Relaxed structures from a DFT study of H2O2 adsorbed on bare Rh(111)

They can include metastable forms and reference structures, such as a clean host or a free molecule. Learned potentials proposed many of the starting structures, and made any amorphous part.

A slab (H2O2Rh64), relaxed in r2SCAN+rVV10 with the first 32 atoms held:
68
Lattice="10.7142 0 0 -5.3571 9.2788 0 0 0 23" pbc="T T F"
Rh 0 1.546 5
Rh 2.679 1.546 5
Rh 5.357 1.546 5
Rh 8.036 1.546 5
Rh -1.339 3.866 5
Rh 1.339 3.866 5
Rh 4.018 3.866 5
Rh 6.696 3.866 5
Rh -2.679 6.186 5
Rh 0 6.186 5
Rh 2.679 6.186 5
Rh 5.357 6.186 5
Rh -4.018 8.506 5
Rh -1.339 8.506 5
Rh 1.339 8.506 5
Rh 4.018 8.506 5
Rh 1.339 0.773 7.187
Rh 4.018 0.773 7.187
Rh 6.696 0.773 7.187
Rh 9.375 0.773 7.187
Rh 0 3.093 7.187
Rh 2.679 3.093 7.187
Rh 5.357 3.093 7.187
Rh 8.036 3.093 7.187
Rh -1.339 5.413 7.187
Rh 1.339 5.413 7.187
Rh 4.018 5.413 7.187
Rh 6.696 5.413 7.187
Rh -2.679 7.732 7.187
Rh 0 7.732 7.187
Rh 2.679 7.732 7.187
Rh 5.357 7.732 7.187
Rh -0.001 -0.001 9.324
Rh 2.677 0 9.323
Rh -1.334 2.325 9.328
Rh 4.009 2.317 9.342
Rh 6.691 2.329 9.331
Rh -0.001 4.642 9.341
Rh 2.68 4.638 9.336
Rh 5.353 4.644 9.336
Rh -2.674 4.651 9.329
Rh -4.019 6.96 9.329
Rh 1.337 6.959 9.341
Rh -0.011 9.266 9.335
Rh 2.675 9.271 9.329
Rh 1.357 2.31 9.369
Rh 4.035 6.947 9.37
Rh -1.356 6.968 9.397
Rh 8.037 1.544 11.481
Rh -0.028 1.56 11.485
Rh 5.399 1.563 11.457
Rh 6.702 3.821 11.47
Rh -1.329 3.856 11.489
Rh 1.341 3.873 11.495
Rh 4.004 3.87 11.491
Rh -2.689 6.191 11.549
Rh -0.009 6.191 11.496
Rh 2.677 6.182 11.496
Rh -4.077 8.541 11.457
Rh 1.349 8.504 11.494
Rh 3.992 8.521 11.487
Rh 2.663 1.541 11.565
Rh 5.35 6.202 11.56
Rh -1.351 8.512 11.554
O 6.692 5.94 13.143
O 3.319 0.369 13.172
H 4.034 0.791 13.671
H 6.705 6.714 13.724

A slab (H2O2Rh64), relaxed in r2SCAN+rVV10 with the first 32 atoms held:
68
Lattice="10.7142 0 0 -5.3571 9.2788 0 0 0 23" pbc="T T F"
Rh 0 1.546 5
Rh 2.679 1.546 5
Rh 5.357 1.546 5
Rh 8.036 1.546 5
Rh -1.339 3.866 5
Rh 1.339 3.866 5
Rh 4.018 3.866 5
Rh 6.696 3.866 5
Rh -2.679 6.186 5
Rh 0 6.186 5
Rh 2.679 6.186 5
Rh 5.357 6.186 5
Rh -4.018 8.506 5
Rh -1.339 8.506 5
Rh 1.339 8.506 5
Rh 4.018 8.506 5
Rh 1.339 0.773 7.187
Rh 4.018 0.773 7.187
Rh 6.696 0.773 7.187
Rh 9.375 0.773 7.187
Rh 0 3.093 7.187
Rh 2.679 3.093 7.187
Rh 5.357 3.093 7.187
Rh 8.036 3.093 7.187
Rh -1.339 5.413 7.187
Rh 1.339 5.413 7.187
Rh 4.018 5.413 7.187
Rh 6.696 5.413 7.187
Rh -2.679 7.732 7.187
Rh 0 7.732 7.187
Rh 2.679 7.732 7.187
Rh 5.357 7.732 7.187
Rh 8.031 0.005 9.332
Rh 1.338 2.321 9.329
Rh 4.012 2.32 9.332
Rh 6.691 2.322 9.329
Rh 9.365 2.322 9.327
Rh -0.007 4.645 9.334
Rh 2.672 4.643 9.328
Rh 5.354 4.644 9.333
Rh -1.347 6.963 9.324
Rh 1.331 6.963 9.334
Rh 4.016 6.961 9.331
Rh -2.685 4.659 9.354
Rh -4.02 6.974 9.354
Rh -5.354 9.278 9.352
Rh -2.694 9.272 9.357
Rh -0.02 9.274 9.353
Rh 5.342 1.543 11.485
Rh -0.013 1.57 11.473
Rh 2.668 1.61 11.484
Rh 8.022 1.556 11.488
Rh -1.351 3.875 11.486
Rh 1.33 3.865 11.489
Rh 4.018 3.865 11.488
Rh 6.692 3.88 11.485
Rh 0.047 6.159 11.489
Rh 2.674 6.193 11.487
Rh 5.298 6.16 11.482
Rh 1.326 8.511 11.485
Rh 3.997 8.508 11.483
Rh -2.668 6.137 11.569
Rh -1.29 8.521 11.569
Rh -4.088 8.545 11.675
O -2.623 7.701 12.763
O -4.723 8.819 13.973
H 0.691 0.487 14.159
H -3.873 8.442 14.254

A slab (H2O2Rh64), relaxed in r2SCAN+rVV10 with the first 32 atoms held:
68
Lattice="10.7142 0 0 -5.3571 9.2788 0 0 0 23" pbc="T T F"
Rh 0 1.546 5
Rh 2.679 1.546 5
Rh 5.357 1.546 5
Rh 8.036 1.546 5
Rh -1.339 3.866 5
Rh 1.339 3.866 5
Rh 4.018 3.866 5
Rh 6.696 3.866 5
Rh -2.679 6.186 5
Rh 0 6.186 5
Rh 2.679 6.186 5
Rh 5.357 6.186 5
Rh -4.018 8.506 5
Rh -1.339 8.506 5
Rh 1.339 8.506 5
Rh 4.018 8.506 5
Rh 1.339 0.773 7.187
Rh 4.018 0.773 7.187
Rh 6.696 0.773 7.187
Rh 9.375 0.773 7.187
Rh 0 3.093 7.187
Rh 2.679 3.093 7.187
Rh 5.357 3.093 7.187
Rh 8.036 3.093 7.187
Rh -1.339 5.413 7.187
Rh 1.339 5.413 7.187
Rh 4.018 5.413 7.187
Rh 6.696 5.413 7.187
Rh -2.679 7.732 7.187
Rh 0 7.732 7.187
Rh 2.679 7.732 7.187
Rh 5.357 7.732 7.187
Rh 2.676 0 9.335
Rh 5.352 0 9.334
Rh 8.031 0.001 9.334
Rh 10.71 0.003 9.338
Rh 1.333 2.323 9.332
Rh 4.013 2.323 9.337
Rh 6.692 2.322 9.336
Rh 9.371 2.322 9.333
Rh -2.681 4.643 9.335
Rh 2.671 4.642 9.333
Rh 5.352 4.642 9.337
Rh -4.02 6.961 9.336
Rh 4.013 6.963 9.332
Rh -0.004 4.648 9.354
Rh -1.336 6.958 9.355
Rh 1.331 6.959 9.351
Rh -0.007 1.55 11.491
Rh 2.669 1.553 11.489
Rh 5.351 1.552 11.49
Rh 8.029 1.552 11.491
Rh -1.352 3.86 11.486
Rh 1.342 3.857 11.487
Rh 4.011 3.87 11.492
Rh 6.689 3.87 11.49
Rh -2.702 6.189 11.489
Rh 2.689 6.187 11.487
Rh 5.347 6.191 11.49
Rh -4.029 8.512 11.49
Rh -1.354 8.527 11.487
Rh 1.337 8.523 11.487
Rh 4.011 8.51 11.493
Rh -0.011 6.193 11.558
O -0.067 6.149 13.747
H 1.614 7.049 13.672
H 0.15 5.224 13.959
O 1.012 6.867 14.431

A slab (H2O2Rh64), relaxed in rev-vdW-DF2 with the first 32 atoms held:
68
Lattice="10.7806 0 0 -5.3903 9.3363 0 0 0 23.1426" pbc="T T F"
Rh 0 1.556 5.031
Rh 2.696 1.556 5.031
Rh 5.39 1.556 5.031
Rh 8.086 1.556 5.031
Rh -1.347 3.89 5.031
Rh 1.347 3.89 5.031
Rh 4.043 3.89 5.031
Rh 6.737 3.89 5.031
Rh -2.696 6.224 5.031
Rh 0 6.224 5.031
Rh 2.696 6.224 5.031
Rh 5.39 6.224 5.031
Rh -4.043 8.559 5.031
Rh -1.347 8.559 5.031
Rh 1.347 8.559 5.031
Rh 4.043 8.559 5.031
Rh 1.347 0.778 7.232
Rh 4.043 0.778 7.232
Rh 6.737 0.778 7.232
Rh 9.433 0.778 7.232
Rh 0 3.112 7.232
Rh 2.696 3.112 7.232
Rh 5.39 3.112 7.232
Rh 8.086 3.112 7.232
Rh -1.347 5.447 7.232
Rh 1.347 5.447 7.232
Rh 4.043 5.447 7.232
Rh 6.738 5.447 7.232
Rh -2.696 7.78 7.232
Rh 0 7.78 7.232
Rh 2.696 7.78 7.232
Rh 5.39 7.78 7.232
Rh 2.69 0.002 9.393
Rh 5.384 0.001 9.396
Rh 8.079 0.002 9.396
Rh 10.775 0.003 9.397
Rh 1.341 2.338 9.394
Rh 4.037 2.338 9.396
Rh 6.732 2.338 9.397
Rh 9.429 2.337 9.393
Rh -0.006 4.676 9.41
Rh 2.688 4.673 9.395
Rh 5.385 4.671 9.397
Rh 8.081 4.673 9.394
Rh -1.349 7.002 9.412
Rh 1.333 7 9.416
Rh 4.035 7.006 9.396
Rh 6.733 7.006 9.392
Rh -0.008 1.56 11.564
Rh 2.687 1.559 11.561
Rh 5.383 1.562 11.563
Rh 8.079 1.563 11.563
Rh -1.363 3.885 11.558
Rh 1.349 3.881 11.56
Rh 4.037 3.893 11.563
Rh 6.731 3.894 11.563
Rh -2.72 6.227 11.559
Rh -0.001 6.231 11.627
Rh 2.705 6.227 11.559
Rh 5.385 6.229 11.561
Rh -4.052 8.564 11.563
Rh -1.364 8.576 11.56
Rh 1.346 8.574 11.558
Rh 4.036 8.564 11.562
H -0.081 4.394 13.786
O -0.058 6.323 13.827
H -0.988 6.592 14.013
O 0.017 5.024 14.552

A slab (H2O2Rh64), relaxed in vdW-DF2 with the first 32 atoms held:
68
Lattice="11.1738 0 0 -5.5869 9.6768 0 0 0 23.9867" pbc="T T F"
Rh 0 1.612 5.214
Rh 2.794 1.612 5.214
Rh 5.587 1.612 5.214
Rh 8.381 1.612 5.214
Rh -1.396 4.032 5.214
Rh 1.396 4.032 5.214
Rh 4.19 4.032 5.214
Rh 6.983 4.032 5.214
Rh -2.794 6.451 5.214
Rh 0 6.451 5.214
Rh 2.794 6.451 5.214
Rh 5.587 6.451 5.214
Rh -4.19 8.871 5.214
Rh -1.396 8.871 5.214
Rh 1.396 8.871 5.214
Rh 4.19 8.871 5.214
Rh 1.396 0.806 7.495
Rh 4.19 0.806 7.495
Rh 6.983 0.806 7.495
Rh 9.777 0.806 7.495
Rh 0 3.226 7.495
Rh 2.794 3.226 7.495
Rh 5.587 3.226 7.495
Rh 8.381 3.226 7.495
Rh -1.396 5.645 7.495
Rh 1.396 5.645 7.495
Rh 4.19 5.645 7.495
Rh 6.983 5.645 7.495
Rh -2.794 8.064 7.495
Rh 0 8.064 7.495
Rh 2.794 8.064 7.495
Rh 5.587 8.064 7.495
Rh 2.797 0.008 9.741
Rh 8.377 0 9.729
Rh 4.185 2.425 9.732
Rh 6.98 2.417 9.725
Rh 9.773 2.421 9.72
Rh -0.012 4.835 9.738
Rh 2.787 4.841 9.724
Rh 5.595 4.848 9.722
Rh -4.171 7.271 9.735
Rh 1.387 7.252 9.741
Rh 4.201 7.27 9.712
Rh -0.004 9.674 9.732
Rh 0.011 0.041 9.77
Rh 1.388 2.448 9.785
Rh -2.773 4.829 9.762
Rh -1.364 7.24 9.787
Rh 2.873 6.495 11.934
Rh 2.81 1.619 11.99
Rh 5.562 1.606 11.979
Rh 8.297 1.565 11.956
Rh -1.509 3.973 12.029
Rh 4.218 4.045 11.976
Rh 6.944 4.037 11.972
Rh 1.468 4.064 12.008
Rh -2.809 6.448 11.988
Rh 5.603 6.468 11.973
Rh -4.194 8.892 11.987
Rh -1.396 8.866 11.992
Rh 1.388 8.867 11.98
Rh 4.194 8.865 11.97
Rh -0.019 1.614 12.085
Rh -0.026 6.438 12.085
O -0.814 2.802 13.694
O 0.778 5.225 13.73
H -0.156 3.353 14.164
H 1.483 5.678 14.225

A slab (H2O2Rh64), relaxed in RPBE with the first 32 atoms held:
68
Lattice="10.8985 0 0 -5.4492 9.4384 0 0 0 23.3956" pbc="T T F"
Rh 0 1.573 5.086
Rh 2.725 1.573 5.086
Rh 5.449 1.573 5.086
Rh 8.174 1.573 5.086
Rh -1.362 3.933 5.086
Rh 1.362 3.933 5.086
Rh 4.087 3.933 5.086
Rh 6.811 3.933 5.086
Rh -2.725 6.292 5.086
Rh 0 6.292 5.086
Rh 2.725 6.292 5.086
Rh 5.449 6.292 5.086
Rh -4.087 8.652 5.086
Rh -1.362 8.652 5.086
Rh 1.362 8.652 5.086
Rh 4.087 8.652 5.086
Rh 1.362 0.786 7.311
Rh 4.087 0.786 7.311
Rh 6.811 0.786 7.311
Rh 9.536 0.786 7.311
Rh 0 3.146 7.311
Rh 2.725 3.146 7.311
Rh 5.449 3.146 7.311
Rh 8.174 3.146 7.311
Rh -1.362 5.506 7.311
Rh 1.362 5.506 7.311
Rh 4.087 5.506 7.311
Rh 6.811 5.506 7.311
Rh -2.725 7.865 7.311
Rh 0 7.865 7.311
Rh 2.725 7.865 7.311
Rh 5.449 7.865 7.311
Rh 2.719 0.002 9.493
Rh 5.443 0.001 9.495
Rh 8.167 0.002 9.495
Rh 10.893 0.004 9.496
Rh 1.355 2.363 9.493
Rh 4.081 2.363 9.495
Rh 6.805 2.363 9.497
Rh 9.531 2.363 9.493
Rh -0.006 4.728 9.512
Rh 2.717 4.724 9.494
Rh 5.443 4.722 9.496
Rh 8.169 4.724 9.493
Rh -1.363 7.079 9.513
Rh 1.348 7.077 9.515
Rh 4.079 7.082 9.496
Rh 6.807 7.083 9.492
Rh -0.008 1.578 11.686
Rh 2.716 1.577 11.683
Rh 5.441 1.579 11.684
Rh 8.167 1.579 11.685
Rh -1.378 3.928 11.679
Rh 1.363 3.924 11.68
Rh 4.08 3.936 11.684
Rh 6.804 3.937 11.685
Rh -2.749 6.295 11.68
Rh 2.733 6.295 11.68
Rh 5.443 6.298 11.683
Rh -4.097 8.658 11.684
Rh -1.378 8.67 11.681
Rh 1.36 8.668 11.679
Rh 4.08 8.658 11.684
Rh -0.004 6.297 11.758
H 0.005 4.506 14.128
O -0.046 6.427 14.111
H -0.982 6.678 14.262
O 0.024 5.151 14.876

A slab (H2O2Rh64), relaxed in rev-vdW-DF2 with the first 32 atoms held:
68
Lattice="10.7806 0 0 -5.3903 9.3363 0 0 0 23.1426" pbc="T T F"
Rh 0 1.556 5.031
Rh 2.696 1.556 5.031
Rh 5.39 1.556 5.031
Rh 8.086 1.556 5.031
Rh -1.347 3.89 5.031
Rh 1.347 3.89 5.031
Rh 4.043 3.89 5.031
Rh 6.737 3.89 5.031
Rh -2.696 6.224 5.031
Rh 0 6.224 5.031
Rh 2.696 6.224 5.031
Rh 5.39 6.224 5.031
Rh -4.043 8.559 5.031
Rh -1.347 8.559 5.031
Rh 1.347 8.559 5.031
Rh 4.043 8.559 5.031
Rh 1.347 0.778 7.232
Rh 4.043 0.778 7.232
Rh 6.737 0.778 7.232
Rh 9.433 0.778 7.232
Rh 0 3.112 7.232
Rh 2.696 3.112 7.232
Rh 5.39 3.112 7.232
Rh 8.086 3.112 7.232
Rh -1.347 5.447 7.232
Rh 1.347 5.447 7.232
Rh 4.043 5.447 7.232
Rh 6.738 5.447 7.232
Rh -2.696 7.78 7.232
Rh 0 7.78 7.232
Rh 2.696 7.78 7.232
Rh 5.39 7.78 7.232
Rh 0.002 0 9.384
Rh 2.698 -0.001 9.422
Rh 8.076 0.001 9.386
Rh -1.35 2.339 9.385
Rh 1.351 2.334 9.417
Rh 4.033 2.332 9.41
Rh 6.727 2.341 9.393
Rh -2.693 4.679 9.411
Rh -0.005 4.678 9.401
Rh 2.689 4.67 9.39
Rh 5.388 4.671 9.389
Rh -4.036 7.003 9.403
Rh -1.354 7.005 9.364
Rh 1.334 7.002 9.403
Rh 4.037 7.003 9.4
Rh -0.011 9.33 9.409
Rh -4.101 8.578 11.549
Rh -0.023 1.559 11.553
Rh 2.69 1.563 11.625
Rh 5.393 1.56 11.558
Rh 8.076 1.562 11.551
Rh -1.353 3.852 11.554
Rh 1.337 3.91 11.561
Rh 4.042 3.907 11.554
Rh 6.728 3.902 11.563
Rh 0.027 6.208 11.645
Rh 2.687 6.226 11.567
Rh 5.386 6.222 11.563
Rh -1.346 8.58 11.632
Rh 1.382 8.582 11.556
Rh 4.032 8.56 11.556
Rh -2.733 6.215 11.65
O -1.347 6.999 12.844
O 2.724 1.548 13.899
H 3.268 0.757 14.093
H 3.294 2.315 14.113

A slab (H2O2Rh64), relaxed in vdW-DF2 with the first 32 atoms held:
68
Lattice="11.1738 0 0 -5.5869 9.6768 0 0 0 23.9867" pbc="T T F"
Rh 0 1.612 5.214
Rh 2.794 1.612 5.214
Rh 5.587 1.612 5.214
Rh 8.381 1.612 5.214
Rh -1.396 4.032 5.214
Rh 1.396 4.032 5.214
Rh 4.19 4.032 5.214
Rh 6.983 4.032 5.214
Rh -2.794 6.451 5.214
Rh 0 6.451 5.214
Rh 2.794 6.451 5.214
Rh 5.587 6.451 5.214
Rh -4.19 8.871 5.214
Rh -1.396 8.871 5.214
Rh 1.396 8.871 5.214
Rh 4.19 8.871 5.214
Rh 1.396 0.806 7.495
Rh 4.19 0.806 7.495
Rh 6.983 0.806 7.495
Rh 9.777 0.806 7.495
Rh 0 3.226 7.495
Rh 2.794 3.226 7.495
Rh 5.587 3.226 7.495
Rh 8.381 3.226 7.495
Rh -1.396 5.645 7.495
Rh 1.396 5.645 7.495
Rh 4.19 5.645 7.495
Rh 6.983 5.645 7.495
Rh -2.794 8.064 7.495
Rh 0 8.064 7.495
Rh 2.794 8.064 7.495
Rh 5.587 8.064 7.495
Rh 0.002 0 9.72
Rh 8.372 0.001 9.722
Rh -1.399 2.424 9.72
Rh 4.179 2.415 9.75
Rh 6.972 2.426 9.733
Rh -0.008 4.849 9.739
Rh 2.787 4.84 9.727
Rh 5.586 4.84 9.726
Rh -2.788 4.85 9.748
Rh -4.181 7.259 9.74
Rh -1.404 7.261 9.705
Rh 1.381 7.258 9.742
Rh 4.185 7.257 9.74
Rh -0.009 9.667 9.746
Rh 1.401 2.418 9.758
Rh -2.789 9.675 9.762
Rh -0.024 1.617 11.971
Rh 5.589 1.613 11.978
Rh 8.371 1.618 11.971
Rh -1.403 3.982 11.972
Rh 4.19 4.05 11.971
Rh 6.973 4.046 11.984
Rh 1.386 4.051 11.982
Rh 5.585 6.448 11.987
Rh 2.785 6.454 11.988
Rh -4.26 8.894 11.965
Rh 1.441 8.899 11.973
Rh 4.178 8.87 11.975
Rh 2.79 1.619 12.055
Rh -2.861 6.425 12.089
Rh 0.061 6.416 12.091
Rh -1.395 8.921 12.065
O -1.398 7.254 13.223
O 2.77 1.598 14.47
H 3.22 0.77 14.718
H 3.371 2.312 14.748

A slab (H2O2Rh64), relaxed in RPBE with the first 32 atoms held:
68
Lattice="10.8985 0 0 -5.4492 9.4384 0 0 0 23.3956" pbc="T T F"
Rh 0 1.573 5.086
Rh 2.725 1.573 5.086
Rh 5.449 1.573 5.086
Rh 8.174 1.573 5.086
Rh -1.362 3.933 5.086
Rh 1.362 3.933 5.086
Rh 4.087 3.933 5.086
Rh 6.811 3.933 5.086
Rh -2.725 6.292 5.086
Rh 0 6.292 5.086
Rh 2.725 6.292 5.086
Rh 5.449 6.292 5.086
Rh -4.087 8.652 5.086
Rh -1.362 8.652 5.086
Rh 1.362 8.652 5.086
Rh 4.087 8.652 5.086
Rh 1.362 0.786 7.311
Rh 4.087 0.786 7.311
Rh 6.811 0.786 7.311
Rh 9.536 0.786 7.311
Rh 0 3.146 7.311
Rh 2.725 3.146 7.311
Rh 5.449 3.146 7.311
Rh 8.174 3.146 7.311
Rh -1.362 5.506 7.311
Rh 1.362 5.506 7.311
Rh 4.087 5.506 7.311
Rh 6.811 5.506 7.311
Rh -2.725 7.865 7.311
Rh 0 7.865 7.311
Rh 2.725 7.865 7.311
Rh 5.449 7.865 7.311
Rh 0.002 0 9.483
Rh 2.728 0 9.523
Rh 8.164 0.001 9.485
Rh -1.365 2.365 9.484
Rh 1.365 2.36 9.517
Rh 4.076 2.357 9.51
Rh 6.8 2.366 9.493
Rh -2.722 4.731 9.51
Rh -0.006 4.73 9.501
Rh 2.718 4.721 9.489
Rh 5.447 4.722 9.489
Rh -4.08 7.08 9.502
Rh -1.369 7.082 9.461
Rh 1.348 7.079 9.503
Rh 4.081 7.079 9.5
Rh -0.011 9.431 9.508
Rh -0.023 1.576 11.674
Rh 5.45 1.576 11.68
Rh 8.165 1.579 11.673
Rh -1.368 3.889 11.675
Rh 4.085 3.95 11.675
Rh 6.801 3.946 11.685
Rh 1.351 3.954 11.683
Rh 2.715 6.294 11.689
Rh 5.447 6.29 11.686
Rh -4.149 8.674 11.669
Rh 1.401 8.678 11.677
Rh 4.076 8.654 11.678
Rh 2.721 1.579 11.754
Rh -2.76 6.284 11.78
Rh 0.025 6.277 11.775
Rh -1.361 8.671 11.76
O -1.362 7.077 12.979
O 2.744 1.564 14.189
H 3.216 0.727 14.357
H 3.405 2.256 14.374
